Relaxed structures from a DFT study of the reaction H* + H* → H2(g) (recombinative desorption) at the two atoms of one dimer (Si-H and Si-H) on otherwise clean Si0.75Ge0.25(001)-2×1, strained to the lattice of Si (−1.0%)

They can include metastable forms and reference structures, such as a clean host or a free molecule. Learned potentials proposed many of the starting structures, and made any amorphous part.

A slab (Ge27H34Si85), relaxed in r2SCAN+rVV10 with the first 64 atoms held:
146
Lattice="15.3748 0 0 0 15.3748 0 0 0 22.5" pbc="T T F"
H 1.922 0.796 6.033
H 5.766 0.796 6.033
H 9.609 0.796 6.033
H 13.453 0.758 6
H 1.922 3.047 6.033
H 5.766 3.047 6.033
H 9.609 3.047 6.033
H 13.453 3.085 6
H 1.922 4.64 6.033
H 5.766 4.64 6.033
H 9.609 4.602 6
H 13.453 4.602 6
H 1.922 6.891 6.033
H 5.766 6.891 6.033
H 9.609 6.929 6
H 13.453 6.929 6
H 1.922 8.446 6
H 5.766 8.483 6.033
H 9.609 8.483 6.033
H 13.453 8.483 6.033
H 5.766 10.735 6.033
H 9.609 10.735 6.033
H 13.453 10.735 6.033
H 1.922 10.773 6
H 1.922 12.327 6.033
H 5.766 12.327 6.033
H 9.609 12.327 6.033
H 13.453 12.327 6.033
H 1.922 14.579 6.033
H 5.766 14.579 6.033
H 9.609 14.579 6.033
H 13.453 14.579 6.033
Si 1.922 1.922 7.009
Si 5.766 1.922 7.009
Si 9.609 1.922 7.009
Ge 13.453 1.922 7.009
Si 1.922 5.766 7.009
Si 5.766 5.766 7.009
Ge 9.609 5.766 7.009
Ge 13.453 5.766 7.009
Ge 1.922 9.609 7.009
Si 5.766 9.609 7.009
Si 9.609 9.609 7.009
Si 13.453 9.609 7.009
Si 1.922 13.453 7.009
Si 5.766 13.453 7.009
Si 9.609 13.453 7.009
Si 13.453 13.453 7.009
Si 0 1.922 8.391
Ge 3.844 1.922 8.391
Si 7.687 1.922 8.391
Si 11.531 1.922 8.391
Ge 0 5.766 8.391
Si 3.844 5.766 8.391
Si 7.687 5.766 8.391
Si 11.531 5.766 8.391
Si 0 9.609 8.391
Si 3.844 9.609 8.391
Si 7.687 9.609 8.391
Si 11.531 9.609 8.391
Ge 0 13.453 8.391
Ge 3.844 13.453 8.391
Si 7.687 13.453 8.391
Si 11.531 13.453 8.391
Si 7.607 3.848 9.742
Si 11.56 3.842 9.739
Si 7.657 11.528 9.745
Si 11.532 11.53 9.74
Si 7.676 0.002 9.762
Ge 11.587 0 9.796
Si 15.357 0.026 9.777
Si 15.324 3.815 9.774
Si 3.844 3.867 9.771
Si 0.025 7.714 9.764
Si 3.895 7.691 9.751
Ge 7.66 7.684 9.79
Ge 11.576 7.687 9.778
Si 3.844 11.509 9.764
Si 15.349 11.508 9.764
Ge 3.907 15.371 9.841
Si 1.964 7.696 11.048
Si 9.594 11.515 11.039
Si 1.908 0.009 11.081
Si 1.89 3.839 11.054
Ge 9.579 3.839 11.054
Si 9.63 7.68 11.1
Si 1.904 11.532 11.054
Si 9.603 15.373 11.083
Si 13.424 3.804 11.199
Si 5.728 3.856 11.196
Si 5.748 7.689 11.23
Ge 5.748 11.55 11.232
Ge 13.433 11.538 11.224
Si 13.506 0.008 11.256
Ge 13.525 7.714 11.258
Si 5.84 15.356 11.261
Si 1.907 1.925 12.399
Si 9.591 1.904 12.436
Si 1.911 5.766 12.377
Si 9.591 5.772 12.421
Si 1.925 9.615 12.394
Si 9.592 9.609 12.391
Si 9.588 13.432 12.373
Si 1.922 13.459 12.391
Si 13.406 1.922 12.642
Ge 5.726 1.938 12.653
Ge 13.482 5.714 12.674
Ge 5.744 5.763 12.669
Ge 5.783 9.587 12.71
Si 13.476 9.634 12.7
Si 5.782 13.473 12.689
Si 13.497 13.475 12.653
Si 3.692 1.829 13.945
Si 11.418 1.824 13.939
Si 11.426 5.785 13.919
Si 3.697 5.872 13.937
Si 11.436 9.569 13.896
Si 0.118 9.734 13.945
Si 0.111 13.333 13.931
Si 7.808 13.344 13.932
Si 3.744 13.596 13.911
Ge 11.456 13.566 13.941
Ge 0.046 2.026 13.966
Ge 7.755 2.042 14.038
Si 0.145 5.647 13.958
Ge 7.813 5.731 14.007
Si 3.716 9.464 13.951
Si 7.854 9.681 13.96
Si 10.51 3.812 14.736
Si 2.823 3.854 14.678
Si 0.99 7.695 14.674
Ge 2.873 11.538 14.742
Si 10.486 11.542 14.694
Si 0.979 15.35 14.7
Si 8.693 15.362 14.687
Si 8.389 7.741 15.167
Si 10.784 7.688 15.156
Si 10.912 0.03 15.427
Si 3.199 7.671 15.408
Si 0.572 11.539 15.435
Si 8.276 11.532 15.397
Ge 3.265 0.005 15.536
Si 0.622 3.869 15.462
Ge 8.265 3.881 15.661
H 11.393 7.701 16.517
H 7.9 7.757 16.577

A slab (Ge27H32Si85), relaxed in r2SCAN+rVV10 with the first 64 atoms held:
144
Lattice="15.3748 0 0 0 15.3748 0 0 0 22.5" pbc="T T F"
H 1.922 0.796 6.033
H 5.766 0.796 6.033
H 9.609 0.796 6.033
H 13.453 0.758 6
H 1.922 3.047 6.033
H 5.766 3.047 6.033
H 9.609 3.047 6.033
H 13.453 3.085 6
H 1.922 4.64 6.033
H 5.766 4.64 6.033
H 9.609 4.602 6
H 13.453 4.602 6
H 1.922 6.891 6.033
H 5.766 6.891 6.033
H 9.609 6.929 6
H 13.453 6.929 6
H 1.922 8.446 6
H 5.766 8.483 6.033
H 9.609 8.483 6.033
H 13.453 8.483 6.033
H 5.766 10.735 6.033
H 9.609 10.735 6.033
H 13.453 10.735 6.033
H 1.922 10.773 6
H 1.922 12.327 6.033
H 5.766 12.327 6.033
H 9.609 12.327 6.033
H 13.453 12.327 6.033
H 1.922 14.579 6.033
H 5.766 14.579 6.033
H 9.609 14.579 6.033
H 13.453 14.579 6.033
Si 1.922 1.922 7.009
Si 5.766 1.922 7.009
Si 9.609 1.922 7.009
Ge 13.453 1.922 7.009
Si 1.922 5.766 7.009
Si 5.766 5.766 7.009
Ge 9.609 5.766 7.009
Ge 13.453 5.766 7.009
Ge 1.922 9.609 7.009
Si 5.766 9.609 7.009
Si 9.609 9.609 7.009
Si 13.453 9.609 7.009
Si 1.922 13.453 7.009
Si 5.766 13.453 7.009
Si 9.609 13.453 7.009
Si 13.453 13.453 7.009
Si 0 1.922 8.391
Ge 3.844 1.922 8.391
Si 7.687 1.922 8.391
Si 11.531 1.922 8.391
Ge 0 5.766 8.391
Si 3.844 5.766 8.391
Si 7.687 5.766 8.391
Si 11.531 5.766 8.391
Si 0 9.609 8.391
Si 3.844 9.609 8.391
Si 7.687 9.609 8.391
Si 11.531 9.609 8.391
Ge 0 13.453 8.391
Ge 3.844 13.453 8.391
Si 7.687 13.453 8.391
Si 11.531 13.453 8.391
Si 7.601 3.847 9.736
Si 11.56 3.843 9.739
Si 7.65 11.529 9.739
Si 11.533 11.53 9.738
Si 7.675 0.002 9.76
Ge 11.588 0 9.795
Si 15.358 0.025 9.774
Si 15.32 3.817 9.776
Si 3.839 3.867 9.77
Si 0.025 7.715 9.765
Si 3.897 7.691 9.75
Ge 7.676 7.683 9.797
Ge 11.583 7.686 9.784
Si 3.839 11.509 9.764
Si 15.344 11.506 9.766
Ge 3.907 15.371 9.841
Ge 9.57 3.841 11.042
Si 1.967 7.699 11.047
Si 9.588 11.522 11.02
Si 1.908 0.011 11.08
Si 9.601 0 11.079
Si 1.887 3.84 11.055
Si 9.644 7.679 11.123
Si 1.9 11.533 11.057
Si 13.422 3.81 11.206
Si 5.725 3.851 11.192
Si 5.756 7.692 11.224
Ge 13.428 11.528 11.232
Ge 5.744 11.554 11.229
Si 13.509 0.007 11.252
Ge 13.533 7.712 11.268
Si 5.84 15.354 11.26
Si 1.908 1.926 12.4
Si 9.589 1.909 12.424
Si 1.913 5.77 12.376
Si 9.622 5.757 12.445
Si 1.926 9.615 12.397
Si 9.626 9.63 12.397
Si 9.587 13.432 12.361
Si 1.921 13.462 12.393
Si 13.411 1.92 12.636
Si 13.499 13.473 12.648
Ge 5.728 1.936 12.652
Ge 13.475 5.717 12.693
Ge 5.733 5.766 12.657
Ge 5.779 9.587 12.705
Si 13.465 9.628 12.719
Si 5.786 13.472 12.69
Si 3.695 1.826 13.945
Si 11.419 1.832 13.919
Si 3.695 5.873 13.939
Si 11.437 9.5 13.946
Si 0.119 9.729 13.948
Si 0.109 13.331 13.933
Si 7.814 13.33 13.927
Si 3.746 13.597 13.909
Ge 11.453 13.553 13.924
Ge 0.047 2.024 13.965
Ge 7.759 2.043 14.031
Si 0.149 5.649 13.96
Ge 7.782 5.676 14.03
Si 11.438 5.855 13.971
Si 3.717 9.463 13.955
Si 7.844 9.741 13.961
Si 10.568 3.844 14.73
Si 2.829 3.85 14.679
Si 1 7.694 14.678
Si 8.728 7.727 14.706
Ge 2.876 11.539 14.74
Si 10.525 11.508 14.694
Si 0.978 15.347 14.7
Si 8.695 15.357 14.671
Si 10.912 0.029 15.407
Si 3.21 7.67 15.417
Si 10.95 7.69 15.408
Si 0.576 11.537 15.435
Si 8.306 11.547 15.436
Ge 3.265 0.003 15.537
Si 0.63 3.868 15.46
Ge 8.309 3.851 15.686

A slab (Ge27H32Si85), relaxed in r2SCAN+rVV10 with the first 64 atoms held:
144
Lattice="15.3748 0 0 0 15.3748 0 0 0 22.5" pbc="T T F"
H 1.922 0.796 6.033
H 5.766 0.796 6.033
H 9.609 0.796 6.033
H 13.453 0.758 6
H 1.922 3.047 6.033
H 5.766 3.047 6.033
H 9.609 3.047 6.033
H 13.453 3.085 6
H 1.922 4.64 6.033
H 5.766 4.64 6.033
H 9.609 4.602 6
H 13.453 4.602 6
H 1.922 6.891 6.033
H 5.766 6.891 6.033
H 9.609 6.929 6
H 13.453 6.929 6
H 1.922 8.446 6
H 5.766 8.483 6.033
H 9.609 8.483 6.033
H 13.453 8.483 6.033
H 5.766 10.735 6.033
H 9.609 10.735 6.033
H 13.453 10.735 6.033
H 1.922 10.773 6
H 1.922 12.327 6.033
H 5.766 12.327 6.033
H 9.609 12.327 6.033
H 13.453 12.327 6.033
H 1.922 14.579 6.033
H 5.766 14.579 6.033
H 9.609 14.579 6.033
H 13.453 14.579 6.033
Si 1.922 1.922 7.009
Si 5.766 1.922 7.009
Si 9.609 1.922 7.009
Ge 13.453 1.922 7.009
Si 1.922 5.766 7.009
Si 5.766 5.766 7.009
Ge 9.609 5.766 7.009
Ge 13.453 5.766 7.009
Ge 1.922 9.609 7.009
Si 5.766 9.609 7.009
Si 9.609 9.609 7.009
Si 13.453 9.609 7.009
Si 1.922 13.453 7.009
Si 5.766 13.453 7.009
Si 9.609 13.453 7.009
Si 13.453 13.453 7.009
Si 0 1.922 8.391
Ge 3.844 1.922 8.391
Si 7.687 1.922 8.391
Si 11.531 1.922 8.391
Ge 0 5.766 8.391
Si 3.844 5.766 8.391
Si 7.687 5.766 8.391
Si 11.531 5.766 8.391
Si 0 9.609 8.391
Si 3.844 9.609 8.391
Si 7.687 9.609 8.391
Si 11.531 9.609 8.391
Ge 0 13.453 8.391
Ge 3.844 13.453 8.391
Si 7.687 13.453 8.391
Si 11.531 13.453 8.391
Si 7.649 3.847 9.74
Si 11.607 3.844 9.737
Si 7.698 11.529 9.737
Si 11.575 11.531 9.739
Si 7.631 0.002 9.761
Ge 11.548 -0.001 9.794
Si 15.322 0.025 9.78
Si 15.36 3.817 9.776
Si 3.887 3.868 9.769
Si 3.848 7.691 9.751
Ge 7.618 7.684 9.793
Ge 11.527 7.689 9.782
Si 15.351 7.715 9.766
Si 0.012 11.505 9.762
Si 3.889 11.507 9.762
Ge 3.855 15.369 9.848
Si 1.941 3.84 11.045
Ge 9.634 3.85 11.045
Si 1.907 7.696 11.049
Si 1.955 11.52 11.043
Si 9.639 11.532 11.026
Si 9.552 0 11.072
Si 9.573 7.695 11.113
Si 1.854 15.371 11.105
Si 5.783 3.848 11.194
Si 13.474 3.813 11.212
Si 5.692 7.688 11.226
Ge 5.808 11.548 11.227
Ge 13.486 11.533 11.229
Si 13.459 0.012 11.254
Ge 13.465 7.714 11.263
Si 5.783 15.35 11.261
Si 1.905 1.934 12.4
Si 9.611 1.908 12.412
Si 1.903 5.765 12.371
Si 9.628 5.779 12.434
Si 1.926 9.614 12.393
Si 9.626 9.636 12.396
Si 1.931 13.425 12.402
Si 9.602 13.442 12.367
Si 13.411 1.925 12.646
Si 13.504 13.478 12.646
Ge 5.729 1.934 12.658
Ge 13.457 5.724 12.695
Ge 5.715 5.759 12.661
Ge 5.765 9.582 12.703
Si 13.454 9.633 12.711
Si 5.793 13.466 12.688
Si 11.423 2.049 13.939
Si 3.692 2.076 13.941
Si 3.675 5.652 13.942
Si 0.135 5.874 13.946
Si 0.108 9.519 13.931
Si 11.429 9.723 13.942
Si 3.762 13.32 13.915
Ge 11.468 13.353 13.93
Si 0.112 13.543 13.943
Si 7.821 13.533 13.933
Ge 0.051 1.829 13.976
Ge 7.783 1.78 13.994
Si 11.42 5.644 13.983
Ge 7.784 5.908 13.994
Si 7.833 9.503 13.96
Si 3.709 9.708 13.962
Si 10.541 0.022 14.677
Si 1.014 3.863 14.72
Si 2.816 7.689 14.675
Si 10.562 7.693 14.687
Si 0.989 11.533 14.694
Si 8.709 11.519 14.674
Ge 2.867 15.365 14.728
Ge 8.717 3.841 14.85
Si 3.234 3.86 15.438
Si 0.602 7.702 15.394
Si 10.925 11.512 15.443
Si 8.338 15.298 15.448
Si 11.038 3.833 15.479
Si 8.36 7.748 15.462
Ge 3.277 11.536 15.543
Si 0.576 15.331 15.453
